Relaxed crystal structures

NaV2O5 (C2/m), relaxed in r2SCAN:
{"group": "C2/m", "cell": {"a": 11.32, "b": 3.631, "c": 4.599, "beta": 92.04}, "sites": [["Na", "2d", 0, 0.5, 0.5], ["V", "4i", 0.1539, 0, 0.1071], ["O", "2a", 0, 0, 0], ["O", "4i", 0.1434, 0, 0.4565], ["O", "4i", 0.3221, 0, 0.0062]]}

V2O3H(OH)2 (C2/m), relaxed in r2SCAN:
{"group": "C2/m", "cell": {"a": 11.868, "b": 3.028, "c": 4.759, "beta": 99.8}, "sites": [["V", "4i", 0.1308, 0, 0.8727], ["O", "2a", 0, 0, 0], ["O", "4i", 0.3029, 0, 0.847], ["O", "4i", 0.4006, 0, 0.3873], ["H", "4i", 0.3352, 0, 0.6656], ["H", "2d", 0, 0.5, 0.5]]}

V2O3H(OH)2 (Cm), relaxed in r2SCAN:
{"group": "Cm", "cell": {"a": 12.133, "b": 2.981, "c": 4.823, "beta": 98.48}, "sites": [["V", "2a", 0.136, 0, 0.885], ["V", "2a", 0.8731, 0, 0.1161], ["O", "2a", 1.0088, 0, -0.0067], ["O", "2a", 0.3081, 0, 0.8308], ["O", "2a", 0.7024, 0, 0.1476], ["O", "2a", 0.397, 0, 0.3526], ["O", "2a", 0.6103, 0, 0.6024], ["H", "2a", 0.3372, 0, 0.6482], ["H", "2a", 0.6747, 0, 0.3327], ["H", "2a", 0.5325, 0, 0.5031]]}

V2O3H(OH)2 (Cm), relaxed in r2SCAN:
{"group": "Cm", "cell": {"a": 11.981, "b": 3, "c": 4.855, "beta": 98.09}, "sites": [["V", "2a", 0.142, 0, 0.89], ["V", "2a", 0.8671, 0, 0.0912], ["O", "2a", 0.0006, 0, 1.0072], ["O", "2a", 0.3011, 0, 0.8493], ["O", "2a", 0.6975, 0, 0.1621], ["O", "2a", 0.3916, 0, 0.371], ["O", "2a", 0.6056, 0, 0.6167], ["H", "2a", 0.3522, 0, 0.5372], ["H", "2a", 0.6685, 0, 0.3454], ["H", "2a", 0.5264, 0, 0.5222]]}
